Relaxed structures from a DFT study of interstitial S inside the layer in free-standing monolayer MoS2 (2H) under 2% biaxial compression

They can include metastable forms and reference structures, such as a clean host or a free molecule. Learned potentials proposed many of the starting structures, and made any amorphous part.

A slab (Mo36S73, charge +2, net moment 2 μB), relaxed in HSE06:
109
Lattice="18.5239 0 0 -9.262 16.0422 0 0 0 19" pbc="T T F"
S 0.018 1.803 6.98
S 3.105 1.792 6.985
S 6.194 1.792 6.988
S 9.278 1.79 6.988
S 12.363 1.792 6.993
S 15.447 1.794 6.988
S -1.532 4.463 6.994
S 1.561 4.468 6.989
S 4.648 4.465 6.985
S 7.733 4.465 6.985
S 10.822 4.467 6.989
S 13.906 4.466 6.99
S -3.073 7.14 6.992
S 0.014 7.138 6.988
S 3.1 7.14 6.986
S 6.191 7.139 6.985
S 9.279 7.136 6.989
S 12.363 7.14 6.991
S -4.618 9.813 6.995
S -1.532 9.814 6.992
S 1.559 9.814 6.988
S 4.646 9.809 6.99
S 7.734 9.81 6.988
S 10.822 9.813 6.993
S -6.163 12.487 6.997
S -3.074 12.488 6.994
S 0.015 12.486 6.992
S 3.103 12.49 6.995
S 6.183 12.478 6.98
S 9.281 12.481 6.994
S -7.695 15.157 6.992
S -4.615 15.158 6.992
S -1.53 15.16 6.99
S 1.557 15.161 6.989
S 4.64 15.162 6.985
S 7.733 15.16 7.02
Mo 0.039 0.035 8.561
Mo 3.108 0.015 8.561
Mo 6.191 0.01 8.56
Mo 9.276 0.008 8.561
Mo 12.363 0.005 8.563
Mo 15.424 0.021 8.562
Mo -1.524 2.674 8.563
Mo 1.561 2.682 8.558
Mo 4.646 2.683 8.556
Mo 7.736 2.685 8.558
Mo 10.817 2.685 8.56
Mo 13.909 2.687 8.563
Mo -3.077 5.356 8.563
Mo 0.015 5.357 8.56
Mo 3.107 5.359 8.557
Mo 6.191 5.357 8.556
Mo 9.275 5.353 8.558
Mo 12.366 5.357 8.561
Mo -4.618 8.028 8.563
Mo -1.526 8.03 8.561
Mo 1.557 8.031 8.559
Mo 4.646 8.025 8.557
Mo 7.734 8.029 8.558
Mo 10.821 8.03 8.562
Mo -6.161 10.706 8.567
Mo -3.074 10.705 8.564
Mo 0.015 10.702 8.561
Mo 3.102 10.702 8.56
Mo 6.191 10.704 8.56
Mo 9.276 10.696 8.563
Mo 7.72 13.345 8.562
Mo -7.704 13.379 8.572
Mo -4.619 13.376 8.566
Mo -1.528 13.38 8.563
Mo 1.556 13.382 8.562
Mo 4.657 13.38 8.563
S 0.024 1.802 10.14
S 3.108 1.797 10.132
S 6.192 1.795 10.128
S 9.276 1.791 10.13
S 12.359 1.794 10.13
S 15.447 1.796 10.136
S -1.529 4.464 10.13
S 1.564 4.468 10.127
S 4.648 4.465 10.127
S 7.731 4.466 10.13
S 10.82 4.467 10.131
S 13.905 4.467 10.135
S -3.071 7.14 10.132
S 0.016 7.138 10.132
S 3.102 7.139 10.129
S 6.19 7.137 10.128
S 9.276 7.134 10.129
S 12.362 7.138 10.134
S -4.616 9.81 10.135
S -1.529 9.813 10.133
S 1.56 9.812 10.132
S 4.646 9.807 10.128
S 7.731 9.805 10.133
S 10.82 9.809 10.135
S -6.16 12.486 10.141
S -3.071 12.488 10.134
S 0.015 12.484 10.132
S 3.104 12.488 10.129
S 6.184 12.475 10.141
S 9.276 12.475 10.138
S -7.692 15.167 10.138
S -4.613 15.163 10.133
S -1.53 15.162 10.133
S 1.555 15.161 10.134
S 4.639 15.161 10.138
S 7.763 15.15 10.096
S 7.797 15.138 12.02

A slab (Mo36S73, charge +1, net moment 1 μB), relaxed in HSE06:
109
Lattice="18.5239 0 0 -9.262 16.0422 0 0 0 19" pbc="T T F"
S 0 2.055 7.828
S 9.262 12.161 7.755
S -5.938 12.341 7.828
S 5.939 12.341 7.828
S -7.444 15.309 7.755
S 7.445 15.309 7.755
S 3.151 1.878 7.988
S 15.373 1.879 7.988
S -1.567 4.552 8.035
S 1.568 4.552 8.035
S -4.56 9.735 8.035
S 4.56 9.735 8.035
S 7.667 9.7 7.988
S 10.857 9.7 7.988
S -2.993 12.45 8.035
S 2.993 12.45 8.035
S -4.516 15.158 7.988
S 4.516 15.158 7.988
S 6.211 1.804 8.075
S 9.262 1.791 8.102
S 12.313 1.804 8.075
S 4.652 4.487 8.075
S 7.726 4.452 8.102
S 10.798 4.452 8.102
S 13.872 4.487 8.075
S -3.076 7.136 8.078
S 3.077 7.136 8.078
S 6.159 7.096 8.075
S 9.262 7.087 8.075
S 12.366 7.096 8.075
S 0 7.159 8.075
S -1.518 9.789 8.075
S 1.519 9.789 8.075
S 0 12.465 8.078
S -1.506 15.154 8.075
S 1.507 15.154 8.075
S 9.262 14.26 8.706
Mo 0 0.314 9.333
Mo -7.446 13.211 9.333
Mo 7.447 13.212 9.333
Mo 3.172 0.049 9.496
Mo 15.352 0.049 9.496
Mo -1.544 2.732 9.539
Mo 1.545 2.732 9.539
Mo 9.262 10.597 9.496
Mo -6.124 10.665 9.539
Mo 6.124 10.665 9.539
Mo -4.58 13.34 9.539
Mo 4.58 13.34 9.539
Mo 6.203 0 9.623
Mo 12.321 0 9.623
Mo 4.645 2.698 9.623
Mo 13.879 2.698 9.623
Mo -3.097 5.366 9.644
Mo 0 5.374 9.625
Mo 3.097 5.366 9.644
Mo -4.62 8.003 9.644
Mo 4.62 8.003 9.644
Mo 7.704 7.996 9.623
Mo 10.82 7.996 9.623
Mo -3.064 10.681 9.625
Mo 3.065 10.681 9.625
Mo -1.522 13.368 9.644
Mo 1.523 13.368 9.644
Mo 9.262 0.005 9.665
Mo 7.724 2.677 9.671
Mo 10.8 2.677 9.671
Mo 6.179 5.345 9.665
Mo 9.262 5.34 9.671
Mo 12.345 5.345 9.665
Mo -1.54 8.023 9.658
Mo 1.54 8.023 9.658
Mo 0 10.69 9.658
S 9.262 12.497 10.875
S -7.736 15.141 10.874
S 7.736 15.141 10.875
S 0 1.809 11.108
S 3.066 1.769 11.121
S 15.458 1.769 11.121
S 7.719 9.828 11.121
S 10.805 9.828 11.121
S -6.152 12.464 11.108
S 6.152 12.464 11.108
S -4.653 15.139 11.121
S 4.653 15.139 11.121
S 6.161 1.774 11.21
S 9.262 1.781 11.245
S 12.363 1.774 11.21
S -1.543 4.45 11.178
S 1.543 4.45 11.178
S 4.627 4.452 11.222
S 7.718 4.456 11.245
S 10.807 4.456 11.245
S 13.898 4.452 11.222
S -3.086 7.131 11.228
S 0 7.125 11.225
S 3.086 7.131 11.228
S 6.176 7.136 11.222
S 9.262 7.146 11.21
S 12.348 7.136 11.222
S -4.636 9.808 11.178
S -1.547 9.806 11.225
S 1.548 9.806 11.225
S 4.636 9.808 11.178
S -3.093 12.48 11.178
S 0 12.476 11.228
S 3.094 12.48 11.178
S -1.549 15.149 11.222
S 1.55 15.149 11.222

A slab (Mo36S73), relaxed in HSE06:
109
Lattice="18.5239 0 0 -9.262 16.0422 0 0 0 19" pbc="T T F"
S 0.002 1.793 6.984
S 3.087 1.782 6.992
S 6.175 1.782 6.992
S 9.262 1.782 6.991
S 12.35 1.782 6.992
S 15.436 1.793 6.984
S -1.543 4.458 6.995
S 1.544 4.459 6.993
S 4.631 4.456 6.992
S 7.718 4.456 6.991
S 10.806 4.456 6.991
S 13.893 4.459 6.993
S -3.087 7.131 6.995
S 0 7.131 6.996
S 3.086 7.13 6.994
S 6.174 7.13 6.992
S 9.263 7.13 6.991
S 12.351 7.13 6.994
S -4.63 9.803 6.995
S -1.544 9.803 6.997
S 1.543 9.803 6.996
S 4.628 9.802 6.993
S 7.719 9.804 6.992
S 10.809 9.802 6.993
S -6.173 12.476 6.995
S -3.087 12.476 6.996
S 0 12.476 6.996
S 3.086 12.476 6.995
S 6.166 12.471 6.984
S 9.271 12.471 6.984
S -7.708 15.147 6.984
S -4.628 15.149 6.993
S -1.543 15.149 6.994
S 1.541 15.149 6.993
S 4.621 15.147 6.984
S 7.718 15.151 7.006
Mo 0.022 0.012 8.553
Mo 6.175 0 8.561
Mo 9.261 0 8.561
Mo 15.415 0.012 8.553
Mo -1.543 2.671 8.56
Mo 1.542 2.676 8.56
Mo 4.631 2.674 8.56
Mo 7.718 2.674 8.56
Mo 10.806 2.674 8.56
Mo 13.895 2.676 8.56
Mo -3.088 5.348 8.563
Mo 0.001 5.348 8.563
Mo 3.088 5.348 8.562
Mo 6.175 5.347 8.56
Mo 9.262 5.347 8.559
Mo 12.349 5.348 8.561
Mo -4.631 8.021 8.564
Mo -1.543 8.021 8.565
Mo 1.544 8.021 8.564
Mo 4.631 8.02 8.562
Mo 7.719 8.021 8.56
Mo 10.806 8.02 8.561
Mo -6.174 10.694 8.563
Mo -3.087 10.695 8.565
Mo 0 10.695 8.565
Mo 3.087 10.694 8.563
Mo 6.172 10.695 8.56
Mo 9.265 10.695 8.56
Mo 7.718 13.344 8.554
Mo -7.72 13.37 8.56
Mo -4.63 13.369 8.563
Mo -1.543 13.368 8.564
Mo 1.543 13.369 8.563
Mo 4.633 13.37 8.56
Mo -6.173 16.039 8.56
Mo 3.086 16.039 8.56
S 0.004 1.782 10.129
S 3.088 1.783 10.128
S 6.175 1.783 10.129
S 9.262 1.783 10.129
S 12.349 1.783 10.128
S 15.433 1.783 10.129
S -1.543 4.453 10.131
S 1.545 4.456 10.131
S 4.632 4.455 10.129
S 7.719 4.456 10.128
S 10.805 4.456 10.129
S 13.892 4.456 10.13
S -3.087 7.129 10.133
S 0 7.129 10.133
S 3.089 7.129 10.131
S 6.176 7.129 10.129
S 9.261 7.129 10.129
S 12.348 7.129 10.131
S -4.631 9.803 10.133
S -1.543 9.803 10.134
S 1.544 9.803 10.133
S 4.631 9.802 10.131
S 7.718 9.803 10.128
S 10.806 9.802 10.131
S -6.177 12.479 10.131
S -3.087 12.478 10.133
S 0 12.478 10.133
S 3.09 12.479 10.13
S 6.176 12.474 10.129
S 9.261 12.474 10.129
S -7.716 15.154 10.129
S -4.63 15.152 10.131
S -1.544 15.152 10.131
S 1.543 15.152 10.131
S 4.629 15.154 10.129
S 7.719 15.151 10.089
S 7.719 15.152 12.016

A slab (Mo36S73, charge -1, net moment 1 μB), relaxed in HSE06:
109
Lattice="18.5239 0 0 -9.262 16.0422 0 0 0 19" pbc="T T F"
S 6.2 1.795 7.302
S 9.312 1.8 7.319
S 4.648 4.477 7.304
S 7.76 4.484 7.311
S 3.082 7.14 7.308
S 6.208 7.165 7.321
S -1.566 9.792 7.35
S 1.533 9.803 7.322
S 4.633 9.817 7.338
S 0 12.472 7.321
S -1.523 15.149 7.306
S 1.579 15.153 7.338
S 3.084 1.793 7.369
S 12.421 1.791 7.415
S 13.93 4.426 7.442
S 1.529 4.46 7.364
S 10.853 4.472 7.365
S -3.095 7.105 7.4
S -0.022 7.109 7.358
S 12.36 7.141 7.401
S 9.295 7.169 7.368
S -4.658 9.813 7.401
S 7.756 9.861 7.42
S 10.791 9.857 7.443
S -3.112 12.473 7.355
S 3.111 12.492 7.376
S -4.623 15.145 7.355
S -1.546 4.387 7.473
S -6.229 12.51 7.461
S 6.172 12.496 7.457
S 4.703 15.159 7.496
S -0.003 1.74 7.555
S 15.491 1.711 7.571
S 9.226 12.564 7.581
S -7.743 15.181 7.568
S 7.816 15.156 7.867
Mo 6.217 0.012 8.88
Mo 9.273 0.006 8.88
Mo 4.672 2.703 8.882
Mo 7.747 2.689 8.869
Mo 10.824 2.684 8.928
Mo 3.108 5.373 8.885
Mo 6.198 5.366 8.87
Mo 9.283 5.362 8.911
Mo -1.543 8.024 8.936
Mo 1.54 8.023 8.893
Mo 4.626 8.017 8.882
Mo 7.73 8.033 8.931
Mo -3.084 10.699 8.935
Mo -0.008 10.693 8.896
Mo 3.065 10.68 8.908
Mo -1.537 13.37 8.889
Mo 1.525 13.363 8.907
Mo 3.186 0.027 8.973
Mo 1.587 2.74 8.984
Mo 13.915 2.673 9.048
Mo -3.077 5.352 9.006
Mo 0.015 5.362 8.964
Mo 12.365 5.354 8.969
Mo -4.623 8.028 8.968
Mo 10.817 8.037 8.971
Mo -6.167 10.708 9.005
Mo 6.131 10.663 8.965
Mo 4.595 13.338 9.027
Mo -4.609 13.378 8.958
Mo 3.062 16.036 8.964
Mo -1.513 2.673 9.127
Mo 9.271 10.715 9.053
Mo -7.672 13.41 9.12
Mo 7.574 13.231 9.209
Mo 6.105 16.019 9.208
Mo 0.192 0.129 9.304
S 6.218 1.805 10.438
S 4.668 4.485 10.441
S 7.725 4.462 10.447
S -1.52 15.16 10.449
S 3.192 1.849 10.508
S 9.257 1.786 10.455
S 12.308 1.782 10.544
S 1.611 4.539 10.514
S 10.796 4.461 10.503
S 3.095 7.139 10.455
S 6.168 7.123 10.458
S 9.258 7.123 10.503
S 12.357 7.138 10.536
S -3.07 7.16 10.539
S 0.021 7.162 10.499
S 4.574 9.745 10.486
S -4.598 9.809 10.536
S -1.529 9.815 10.49
S 1.524 9.793 10.467
S 7.69 9.769 10.546
S 3.003 12.433 10.513
S -3.047 12.487 10.494
S -0.016 12.472 10.465
S 1.488 15.138 10.484
S -4.515 15.176 10.508
S -1.516 4.528 10.597
S 13.887 4.485 10.576
S 10.826 9.792 10.58
S -6.091 12.471 10.6
S 4.441 15.122 10.625
S 15.424 1.812 10.695
S 0.15 2.016 10.697
S 5.995 12.283 10.661
S 9.289 12.472 10.685
S -7.427 15.187 10.66
S 7.055 14.735 11.076
S 8.707 15.611 11.698

A slab (Mo36S73, charge -2, net moment 2 μB), relaxed in HSE06:
109
Lattice="18.5239 0 0 -9.262 16.0422 0 0 0 19" pbc="T T F"
S 5.907 12.268 7.481
S 2.952 12.418 7.726
S 6.175 7.108 7.843
S 4.571 9.717 7.781
S 1.474 9.757 7.808
S -0.072 12.465 7.832
S 1.543 15.157 7.818
S 4.712 15.181 7.85
S 6.151 1.767 7.923
S 9.26 1.781 7.853
S 12.384 1.788 7.851
S 4.619 4.429 7.906
S 7.718 4.443 7.861
S -1.528 4.452 7.934
S 10.818 4.454 7.85
S 13.911 4.468 7.873
S -3.094 7.134 7.881
S -0.024 7.106 7.879
S 3.061 7.091 7.856
S 9.277 7.132 7.856
S 12.36 7.14 7.868
S -4.655 9.829 7.929
S -1.591 9.798 7.871
S 7.782 9.807 7.86
S -3.141 12.489 7.943
S -1.579 15.149 7.89
S 3.065 1.746 8.031
S 15.486 1.814 7.952
S 1.543 4.438 7.952
S 10.822 9.839 7.956
S -4.687 15.149 8.029
S 7.828 15.365 8.02
S 0.044 1.804 8.058
S -6.202 12.516 8.067
S 9.346 12.503 8.076
S -7.773 15.121 8.262
Mo 7.302 13.318 9.013
Mo 4.536 13.244 9.245
Mo 3.028 10.662 9.336
Mo 6.111 10.654 9.309
Mo 7.732 2.672 9.442
Mo 10.819 2.665 9.412
Mo 6.183 5.345 9.434
Mo 9.268 5.34 9.418
Mo 12.354 5.35 9.43
Mo -1.551 8.025 9.447
Mo 1.525 8.014 9.42
Mo 4.608 7.999 9.399
Mo 7.71 8.012 9.411
Mo 10.824 8.001 9.446
Mo -0.023 10.682 9.408
Mo 1.504 13.346 9.362
Mo 0.011 16.035 9.413
Mo 3.103 16.023 9.387
Mo 6.195 -0.001 9.511
Mo 15.474 0.068 9.54
Mo 4.648 2.688 9.518
Mo 13.894 2.707 9.452
Mo -3.092 5.369 9.464
Mo -0.001 5.376 9.496
Mo 3.095 5.367 9.475
Mo -4.628 8.015 9.459
Mo -3.085 10.686 9.487
Mo 9.27 10.653 9.545
Mo -1.543 13.361 9.456
Mo -1.528 2.741 9.568
Mo 1.569 2.74 9.599
Mo -6.142 10.683 9.566
Mo -4.6 13.357 9.596
Mo 3.134 0.031 9.668
Mo -0.003 0.23 9.81
Mo -7.585 13.254 9.825
S 8.819 14.055 10.541
S 6.124 12.485 10.814
S 4.596 9.814 10.919
S 3.06 12.441 10.897
S 4.605 15.025 10.922
S 1.569 15.121 10.947
S 12.35 1.747 10.978
S 9.292 1.771 10.987
S 10.808 4.442 10.983
S 4.663 4.501 11.042
S 7.737 4.462 10.997
S 13.875 4.478 11.021
S -3.087 7.142 11.028
S 6.165 7.14 10.98
S 9.247 7.117 10.988
S 12.35 7.107 11.016
S 0 7.174 11.028
S 3.088 7.171 11.005
S -1.519 9.798 11.02
S 1.54 9.809 10.961
S 7.619 9.789 10.971
S 0.024 12.462 10.98
S -1.482 15.145 11.026
S 6.228 1.803 11.055
S 15.386 1.858 11.093
S -1.566 4.548 11.082
S 1.569 4.565 11.096
S 10.818 9.714 11.075
S -4.586 9.75 11.075
S -3.005 12.45 11.083
S 3.151 1.868 11.161
S -4.531 15.16 11.157
S 0.026 2.039 11.263
S -5.99 12.375 11.266
S -7.552 15.258 11.353
S 9.555 12.078 11.493
S 7.595 15.679 11.519

A slab (Mo36S73, charge -1, net moment 3 μB), relaxed in HSE06:
109
Lattice="18.5239 0 0 -9.262 16.0422 0 0 0 19" pbc="T T F"
S 5.895 12.321 7.506
S 12.357 1.799 7.85
S 10.809 4.459 7.845
S 6.169 7.11 7.831
S 9.278 7.132 7.846
S 4.562 9.731 7.779
S 1.489 9.779 7.827
S 2.983 12.462 7.78
S 1.518 15.162 7.837
S 4.658 15.205 7.849
S 6.142 1.765 7.923
S 9.244 1.783 7.857
S 15.47 1.806 7.945
S -1.531 4.449 7.925
S 1.536 4.432 7.943
S 4.61 4.428 7.896
S 7.709 4.443 7.853
S 13.907 4.468 7.865
S -3.086 7.136 7.881
S -0.019 7.113 7.879
S 3.056 7.095 7.851
S 12.368 7.138 7.864
S -4.637 9.828 7.933
S -1.575 9.806 7.885
S 7.779 9.809 7.85
S 10.844 9.826 7.95
S -0.054 12.476 7.859
S -1.584 15.151 7.904
S 3.056 1.74 8.023
S 0.027 1.786 8.044
S -3.123 12.491 7.957
S 9.428 12.467 8.032
S -4.687 15.146 8.031
S 7.788 15.305 8.016
S -6.173 12.509 8.068
S -7.78 15.113 8.264
Mo 7.423 13.205 9.014
Mo 6.109 10.655 9.303
Mo 4.558 13.338 9.303
Mo 9.258 0.005 9.43
Mo 12.335 0.002 9.402
Mo 7.719 2.678 9.442
Mo 10.801 2.677 9.413
Mo 13.881 2.705 9.444
Mo 6.174 5.348 9.423
Mo 9.259 5.345 9.41
Mo 12.35 5.349 9.424
Mo 1.532 8.021 9.424
Mo 4.608 8.002 9.391
Mo 7.709 8.013 9.398
Mo 10.827 7.995 9.44
Mo -0.011 10.691 9.428
Mo 3.05 10.678 9.358
Mo 1.511 13.364 9.396
Mo 6.185 0.003 9.518
Mo 15.409 0.047 9.522
Mo 4.636 2.689 9.511
Mo -3.093 5.365 9.458
Mo -0.003 5.372 9.488
Mo 3.089 5.363 9.466
Mo -4.622 8.012 9.46
Mo -1.544 8.025 9.452
Mo 9.288 10.647 9.532
Mo -3.073 10.686 9.498
Mo -1.536 13.368 9.476
Mo -1.536 2.731 9.555
Mo 1.553 2.726 9.588
Mo -6.128 10.676 9.567
Mo -4.59 13.357 9.604
Mo 3.127 0.029 9.664
Mo -0.033 0.214 9.799
Mo -7.566 13.245 9.824
S 8.853 14.039 10.587
S 6.153 12.469 10.812
S 4.609 9.807 10.923
S 3.077 12.461 10.925
S 9.275 1.789 10.995
S 12.329 1.776 10.984
S 4.654 4.503 11.034
S 7.726 4.471 10.992
S 10.797 4.455 10.98
S 13.871 4.476 11.012
S -3.082 7.135 11.027
S 6.165 7.141 10.969
S 9.243 7.12 10.98
S 12.352 7.103 11.013
S 0.007 7.167 11.027
S 3.091 7.165 10.999
S -1.51 9.794 11.032
S 1.553 9.812 10.975
S 7.624 9.786 10.956
S 0.029 12.468 11.006
S 1.546 15.143 10.974
S 4.57 15.083 10.955
S -1.497 15.156 11.043
S 6.213 1.812 11.056
S 15.369 1.851 11.07
S -1.568 4.538 11.072
S 1.563 4.554 11.085
S -4.577 9.743 11.081
S 10.827 9.703 11.071
S -2.999 12.45 11.097
S 3.138 1.868 11.154
S -4.542 15.165 11.162
S 0.009 2.022 11.252
S -5.976 12.37 11.268
S -7.559 15.263 11.346
S 9.584 12.053 11.494
S 7.538 15.635 11.472

A slab (Mo36S73, charge +2), relaxed in rev-vdW-DF2:
109
Lattice="18.6397 0 0 -9.3199 16.1425 0 0 0 19" pbc="T T F"
S -0.002 1.949 7.826
S -6.08 12.476 7.825
S 6.077 12.476 7.826
S 3.12 1.819 7.905
S 6.221 1.798 7.895
S 9.318 1.798 7.888
S 12.415 1.798 7.895
S 15.516 1.819 7.905
S -1.57 4.529 7.889
S 1.566 4.529 7.889
S 4.669 4.49 7.888
S 7.769 4.48 7.888
S 10.867 4.48 7.888
S 13.967 4.49 7.888
S -3.106 7.175 7.881
S -0.002 7.185 7.881
S 3.102 7.175 7.882
S 6.211 7.161 7.888
S 9.318 7.163 7.895
S 12.425 7.161 7.888
S -4.63 9.828 7.889
S 4.626 9.829 7.889
S 7.749 9.838 7.905
S 10.887 9.837 7.905
S -1.545 9.858 7.881
S 1.542 9.858 7.881
S -3.062 12.544 7.889
S 3.058 12.544 7.889
S 9.318 12.475 7.932
S -0.002 12.551 7.881
S -4.632 15.244 7.905
S 4.628 15.244 7.905
S -7.7 15.285 7.931
S -1.544 15.251 7.888
S 1.54 15.251 7.888
S 7.696 15.285 7.932
Mo 3.169 0.036 9.501
Mo 6.234 0.002 9.487
Mo 9.318 0.007 9.482
Mo 12.402 0.002 9.487
Mo 15.467 0.036 9.501
Mo -0.002 0.355 9.515
Mo 4.672 2.707 9.487
Mo 7.771 2.693 9.483
Mo 10.865 2.693 9.483
Mo 13.964 2.707 9.487
Mo -1.561 2.756 9.493
Mo 1.557 2.756 9.493
Mo -0.002 5.408 9.482
Mo 3.118 5.399 9.481
Mo 6.218 5.376 9.482
Mo 9.318 5.372 9.483
Mo 12.418 5.376 9.482
Mo 15.518 5.399 9.481
Mo 4.649 8.049 9.481
Mo 7.756 8.049 9.487
Mo 10.88 8.049 9.487
Mo 13.987 8.049 9.481
Mo -1.553 8.072 9.477
Mo 1.549 8.072 9.477
Mo -6.16 10.723 9.493
Mo -3.084 10.747 9.481
Mo 3.081 10.747 9.482
Mo 6.157 10.723 9.493
Mo 9.318 10.686 9.501
Mo -0.002 10.758 9.477
Mo -7.46 13.273 9.515
Mo 7.457 13.273 9.515
Mo -4.602 13.423 9.493
Mo 4.598 13.423 9.493
Mo -1.532 13.453 9.481
Mo 1.529 13.453 9.481
S 9.319 14.348 9.618
S 3.126 1.834 11.084
S 6.226 1.801 11.076
S 9.318 1.797 11.076
S 12.41 1.801 11.076
S 15.51 1.834 11.084
S -1.571 4.542 11.08
S 1.568 4.542 11.08
S 4.669 4.496 11.078
S 7.769 4.481 11.076
S 10.867 4.481 11.076
S 13.967 4.496 11.078
S -3.103 7.177 11.076
S -0.002 7.189 11.075
S 3.099 7.177 11.077
S 6.206 7.158 11.078
S 9.318 7.157 11.076
S 12.43 7.158 11.077
S -4.619 9.82 11.079
S 4.616 9.821 11.08
S 7.739 9.825 11.084
S 10.897 9.825 11.084
S -1.541 9.856 11.075
S 1.538 9.856 11.075
S 9.318 12.437 11.121
S -3.05 12.539 11.079
S -0.002 12.547 11.076
S 3.046 12.539 11.08
S -4.615 15.242 11.083
S -1.539 15.248 11.077
S 1.535 15.248 11.078
S 4.612 15.242 11.084
S -7.666 15.303 11.122
S 7.663 15.303 11.122
S -0.002 1.982 11.175
S -6.051 12.459 11.174
S 6.048 12.46 11.175

A slab (Mo36S73, charge +1, net moment 1 μB), relaxed in rev-vdW-DF2:
109
Lattice="18.6397 0 0 -9.3199 16.1425 0 0 0 19" pbc="T T F"
S -0.013 1.815 6.965
S 3.094 1.813 6.964
S 6.202 1.806 6.97
S 9.31 1.803 6.971
S 12.412 1.802 6.972
S 15.518 1.806 6.97
S -1.567 4.495 6.976
S 1.54 4.495 6.979
S 4.649 4.496 6.975
S 7.753 4.494 6.973
S 10.86 4.495 6.972
S 13.968 4.495 6.973
S -3.118 7.185 6.976
S -0.011 7.182 6.979
S 3.092 7.182 6.979
S 6.199 7.185 6.976
S 9.308 7.182 6.973
S 12.413 7.182 6.973
S -4.669 9.869 6.973
S -1.566 9.871 6.977
S 1.54 9.874 6.979
S 4.648 9.872 6.978
S 7.75 9.869 6.973
S 10.86 9.873 6.973
S -6.22 12.553 6.958
S -3.119 12.563 6.976
S -0.01 12.562 6.976
S 3.092 12.561 6.976
S 6.199 12.563 6.976
S 9.301 12.555 6.96
S 7.74 15.249 6.96
S -7.78 15.256 6.985
S -4.658 15.251 6.958
S -1.563 15.252 6.972
S 1.54 15.254 6.973
S 4.645 15.253 6.973
Mo 3.124 0.018 8.55
Mo 10.863 13.433 8.548
Mo 6.202 0.01 8.559
Mo 9.307 0.01 8.563
Mo 12.413 0.009 8.563
Mo 15.52 0.011 8.56
Mo 18.597 0.02 8.551
Mo 1.541 2.697 8.566
Mo 4.647 2.701 8.561
Mo 7.756 2.699 8.562
Mo 10.861 2.702 8.562
Mo 13.965 2.699 8.562
Mo 17.072 2.7 8.562
Mo -0.014 5.388 8.57
Mo 3.096 5.387 8.569
Mo 6.202 5.391 8.566
Mo 9.307 5.389 8.564
Mo 12.413 5.388 8.564
Mo 15.52 5.391 8.566
Mo -1.565 8.078 8.569
Mo 1.541 8.081 8.57
Mo 4.646 8.079 8.569
Mo 7.755 8.078 8.566
Mo 10.861 8.08 8.563
Mo 13.965 8.078 8.566
Mo -3.12 10.77 8.566
Mo -0.014 10.77 8.568
Mo 3.095 10.769 8.569
Mo 6.202 10.77 8.566
Mo 9.302 10.77 8.561
Mo 12.419 10.77 8.561
Mo -4.681 13.464 8.558
Mo -1.564 13.46 8.564
Mo 1.541 13.463 8.566
Mo 4.645 13.46 8.565
Mo 7.76 13.463 8.561
S -7.783 15.268 10.099
S -0.017 1.802 10.155
S 3.1 1.799 10.154
S 6.203 1.804 10.152
S 9.309 1.803 10.153
S 12.412 1.803 10.153
S 15.517 1.805 10.153
S -1.57 4.491 10.157
S 1.541 4.49 10.16
S 4.652 4.491 10.157
S 7.755 4.491 10.154
S 10.86 4.494 10.155
S 13.966 4.492 10.155
S -3.121 7.184 10.158
S -0.012 7.182 10.161
S 3.094 7.181 10.16
S 6.202 7.183 10.158
S 9.309 7.182 10.155
S 12.412 7.181 10.155
S -4.672 9.872 10.156
S -1.568 9.873 10.159
S 1.54 9.876 10.16
S 4.65 9.874 10.159
S 7.754 9.871 10.156
S 10.86 9.874 10.151
S -6.23 12.56 10.152
S -3.125 12.569 10.152
S -0.012 12.565 10.158
S 3.093 12.564 10.158
S 6.205 12.568 10.154
S 9.312 12.561 10.152
S -4.667 15.257 10.152
S -1.566 15.255 10.153
S 1.54 15.257 10.155
S 4.648 15.256 10.153
S 7.748 15.256 10.154
S -7.787 15.283 12.042
